Relaxed surfaces of Cu2CaSn2Te4 (I-4m2)

Miller indices refer to the conventional cell with roughly a = 9.0 Å, c = 12.7 Å. A slab's termination, or an adsorbate's site, needn't be the most stable one. Unless it was free, the lattice is the bulk crystal's, which may come from another functional.

A (001) slab (4 Ca, 8 Cu, 8 Sn and 16 Te atoms), relaxed in r2SCAN+rVV10 with the first 16 atoms held:
36
Lattice="8.9713 0 0 0 8.9713 0 0 0 25.4985" pbc="T T F"
Te 0 0 11.637
Te 4.486 0 11.608
Sn 2.226 2.259 11.608
Sn 6.745 2.259 11.608
Te 0 4.486 11.608
Te 4.486 4.486 11.58
Sn 2.226 6.712 11.608
Sn 6.745 6.712 11.608
Cu 4.486 3.206 13.862
Cu 4.486 5.765 13.862
Ca 4.486 0 14.807
Te 2.237 2.237 14.784
Te 6.734 2.237 14.784
Ca 0 4.486 14.762
Te 2.237 6.734 14.784
Te 6.734 6.734 14.784
Cu 0 1.389 8.33
Cu 0 7.582 8.33
Ca 4.486 0 8.449
Te 2.321 2.255 8.407
Te 6.651 2.255 8.407
Te 2.321 6.716 8.407
Te 6.651 6.716 8.407
Ca 0 4.486 8.555
Cu 1.565 0 9.606
Cu 7.406 0 9.606
Cu 3.199 4.486 15.744
Cu 5.772 4.486 15.744
Sn 2.192 2.161 17.781
Sn 6.779 2.161 17.781
Sn 2.192 6.81 17.781
Sn 6.779 6.81 17.781
Te 0 0 17.931
Te 4.486 0 17.926
Te 0 4.486 17.865
Te 4.486 4.486 17.972

A (001) slab (8 Ca, 16 Cu, 16 Sn and 32 Te atoms), relaxed in r2SCAN+rVV10 with the first 36 atoms held:
72
Lattice="8.9713 0 0 0 17.9425 0 0 0 27.7235" pbc="T T F"
Te 0 0 11.637
Te 4.486 0 11.608
Sn 2.259 2.226 11.608
Sn 6.712 2.226 11.608
Te 0 4.486 11.608
Te 4.486 4.486 11.58
Sn 2.259 6.745 11.608
Sn 6.712 6.745 11.608
Te 0 8.971 11.637
Te 4.486 8.971 11.608
Sn 2.259 11.197 11.608
Sn 6.712 11.197 11.608
Te 0 13.457 11.608
Te 4.486 13.457 11.58
Sn 2.259 15.716 11.608
Sn 6.712 15.716 11.608
Cu 3.206 4.486 13.862
Cu 5.765 4.486 13.862
Cu 3.206 13.457 13.862
Cu 5.765 13.457 13.862
Ca 4.486 0 14.762
Te 2.237 2.237 14.784
Te 6.734 2.237 14.784
Ca 0 4.486 14.807
Te 2.237 6.734 14.784
Te 6.734 6.734 14.784
Ca 4.486 8.971 14.762
Te 2.237 11.209 14.784
Te 6.734 11.209 14.784
Ca 0 13.457 14.807
Te 2.237 15.705 14.784
Te 6.734 15.705 14.784
Cu 4.486 3.206 15.707
Cu 4.486 5.765 15.707
Cu 4.486 12.177 15.707
Cu 4.486 14.737 15.707
Te 2.253 2.335 8.493
Te 6.718 2.335 8.493
Ca 0 4.674 8.495
Ca 0 13.268 8.495
Te 2.253 15.608 8.493
Te 6.718 15.608 8.493
Cu 1.379 0 8.588
Ca 4.486 0 8.562
Cu 7.592 0 8.588
Te 2.251 6.735 8.619
Te 6.72 6.735 8.619
Ca 4.486 8.971 8.563
Te 2.251 11.207 8.619
Te 6.72 11.207 8.619
Cu 0 7.692 9.37
Cu 0 10.251 9.37
Cu 0 1.711 9.697
Cu 0 16.231 9.697
Te 0 0 17.186
Sn 2.181 2.595 17.736
Sn 6.791 2.595 17.736
Sn 2.189 6.891 17.734
Sn 6.782 6.891 17.734
Sn 2.189 11.051 17.734
Sn 6.782 11.051 17.734
Sn 2.181 15.348 17.736
Sn 6.791 15.348 17.736
Te 4.486 0 17.886
Te 4.486 8.971 17.921
Te 0 4.611 17.972
Te 4.486 4.574 17.984
Te 0 8.971 18.044
Te 0 13.332 17.972
Te 4.486 13.369 17.984
Cu 2.097 0 18.417
Cu 6.875 0 18.417

A (110) slab (4 Ca, 8 Cu, 8 Sn and 16 Te atoms), relaxed in r2SCAN+rVV10 with the first 16 atoms held:
36
Lattice="8.977 0 0 -0.0115 8.977 0 0 0 25.4482" pbc="T T F"
Te 0 0 11.595
Te 4.489 0 11.587
Ca 2.225 2.26 11.587
Sn 6.746 2.261 11.587
Te -0.006 4.488 11.587
Te 4.483 4.488 11.579
Sn 2.219 6.716 11.587
Ca 6.74 6.717 11.587
Cu 4.496 3.196 13.854
Cu 4.47 5.781 13.854
Sn -0.006 4.488 14.735
Sn 4.489 0 14.782
Te 2.236 2.239 14.759
Te 6.75 2.224 14.759
Te 6.73 6.738 14.759
Te 2.215 6.753 14.759
Cu 8.964 1.795 8.365
Te 2.4 2.264 8.417
Te 6.565 6.713 8.417
Cu 0.002 7.182 8.365
Te 6.555 2.298 8.498
Te 2.411 6.679 8.498
Sn 4.489 0 8.596
Sn -0.006 4.488 8.649
Cu 1.378 0.007 9.341
Cu 7.587 8.97 9.341
Cu 3.19 4.507 15.69
Cu 5.776 4.47 15.69
Sn 6.811 2.135 17.74
Sn 2.154 6.842 17.74
Ca 2.201 2.18 17.836
Te -0.006 4.488 17.824
Ca 6.764 6.797 17.836
Te 4.489 0 17.863
Te 4.483 4.488 17.949
Te 0 0 18.195

A (310) slab (8 Ca, 16 Cu, 16 Sn and 32 Te atoms), relaxed in r2SCAN+rVV10 with the first 35 atoms held:
72
Lattice="12.7035 0 0 -6.3518 14.1848 0 0 0 27.7967" pbc="T T F"
Te 3.204 0 11.769
Te 9.499 0 11.769
Sn -3.176 7.113 11.779
Te 0 7.089 11.776
Sn 3.176 7.071 11.758
Te 6.352 7.096 11.762
Cu 5.429 12.971 12.174
Cu 0.922 0.405 12.983
Te 0 2.844 13.191
Sn 3.176 2.847 13.166
Te 6.352 2.83 13.184
Sn 9.528 2.826 13.208
Te -3.176 9.929 13.187
Ca -0.023 9.929 13.187
Te 3.176 9.929 13.187
Ca 6.374 9.929 13.187
Cu 7.274 5.269 13.392
Cu 5.429 6.888 14.201
Te 3.147 5.674 14.606
Te 9.556 5.674 14.606
Sn -3.176 12.745 14.595
Te 0 12.77 14.599
Sn 3.176 12.787 14.616
Te 6.352 12.763 14.613
Cu 5.429 4.46 15.011
Cu 7.274 6.079 15.82
Ca -0.023 1.418 16.024
Te 3.176 1.418 16.024
Ca 6.374 1.418 16.024
Te 9.528 1.418 16.024
Sn -3.176 8.521 16.003
Te 0 8.504 16.021
Sn 3.176 8.5 16.045
Te 6.352 8.518 16.028
Cu 0.922 10.943 16.229
Te -0.118 5.603 7.564
Sn 2.718 5.681 7.604
Te 3.355 8.276 8.916
Te -0.035 1.301 8.951
Te -3.24 8.38 9.024
Sn 2.829 1.281 9.09
Cu 0.965 7.297 9.224
Cu -1.446 6.61 9.535
Cu 1.501 9.754 9.662
Cu -0.886 9.001 10.033
Te 3.36 4.125 10.15
Ca 0.123 4.113 10.318
Te 9.621 4.301 10.407
Sn -3.096 10.995 10.388
Te 6.314 11.307 10.377
Te -0.151 11.453 10.395
Ca 6.527 4.315 10.512
Sn 3.41 11.443 10.597
Cu -5.42 13.728 10.56
Cu 11.769 1.205 11.367
Cu -0.966 12.553 17.004
Sn 2.9 4.228 17.256
Te -3.225 11.351 17.316
Te 6.379 4.24 17.432
Sn 9.537 4.504 17.367
Te 3.172 11.387 17.52
Te 0.01 4.087 17.696
Cu -1.019 10.118 17.798
Ca 6.332 7.011 18.657
Ca -0.024 7.068 18.729
Cu 0.847 11.706 18.709
Sn 2.766 14.165 18.669
Te 9.462 7.159 18.798
Te -0.078 14.129 18.841
Te 3.182 7.247 18.911
Sn 2.687 9.922 20.149
Te -0.178 9.861 20.227

A (101) slab (8 Ca, 16 Cu, 16 Sn and 32 Te atoms), relaxed in r2SCAN+rVV10 with the first 24 atoms held:
72
Lattice="8.977 0 0 -0.0115 15.542 0 0 0 29.6768" pbc="T T F"
Cu 4.496 7.763 12.765
Cu 0.002 15.534 12.765
Te 0 2.596 13.024
Te 4.489 2.589 13.02
Te 2.236 6.472 13.024
Te 6.75 6.463 13.036
Te -0.006 10.36 13.02
Te 4.483 10.367 13.024
Te 2.256 14.234 13.036
Te 6.719 14.243 13.024
Sn 2.264 1.303 14.838
Ca 6.72 1.302 14.839
Sn 4.489 5.159 14.838
Ca 2.225 9.073 14.839
Sn 6.746 9.074 14.838
Sn -0.006 12.93 14.838
Te 2.227 3.894 16.667
Te 6.741 3.885 16.679
Te 0 7.761 16.679
Te 4.489 7.768 16.684
Te 2.247 11.656 16.679
Te 6.71 11.665 16.667
Te -0.006 15.539 16.684
Te 4.483 15.532 16.679
Sn 8.955 2.605 7.895
Sn 2.306 6.436 7.944
Ca 2.306 14.19 7.948
Te 6.718 1.357 9.334
Te 2.217 9.042 9.329
Te 6.636 9.055 9.29
Te 8.941 13.031 9.328
Te 2.285 1.329 9.351
Te 0.017 5.133 9.359
Te 4.517 5.14 9.354
Te 4.546 12.943 9.389
Cu 8.958 1.542 10.631
Cu 3.206 7.003 10.637
Cu 7.618 14.852 10.642
Cu 5.8 7.032 10.662
Cu 4.468 9.254 10.655
Cu 1.24 14.824 10.721
Sn 8.776 8.032 11.054
Sn 2.28 11.695 11.141
Ca 2.284 3.938 11.226
Ca 6.754 11.573 11.162
Sn 6.64 3.863 11.307
Sn 4.527 15.393 11.26
Cu 3.175 1.843 17.986
Cu 5.755 1.848 17.978
Cu 4.472 4.058 18.001
Cu 1.313 9.604 17.98
Cu 7.68 9.626 17.977
Cu 8.958 11.848 17.963
Sn 0.05 2.872 18.486
Sn 6.788 14.12 18.493
Ca 2.245 14.261 18.503
Ca 6.768 6.404 18.578
Sn 2.161 6.659 18.594
Sn 4.4 10.21 18.629
Cu 4.46 2.551 20.127
Cu 0.044 10.33 20.063
Te 6.766 1.324 20.338
Te 2.199 1.306 20.352
Te 0.006 5.141 20.391
Te 4.458 5.135 20.361
Te 6.824 8.954 20.375
Te 2.244 9.053 20.368
Te 0.083 12.914 20.371
Te 4.4 13.134 20.442
Ca 6.675 11.637 21.559
Sn 4.43 0.201 21.849
Sn 6.719 3.964 21.794
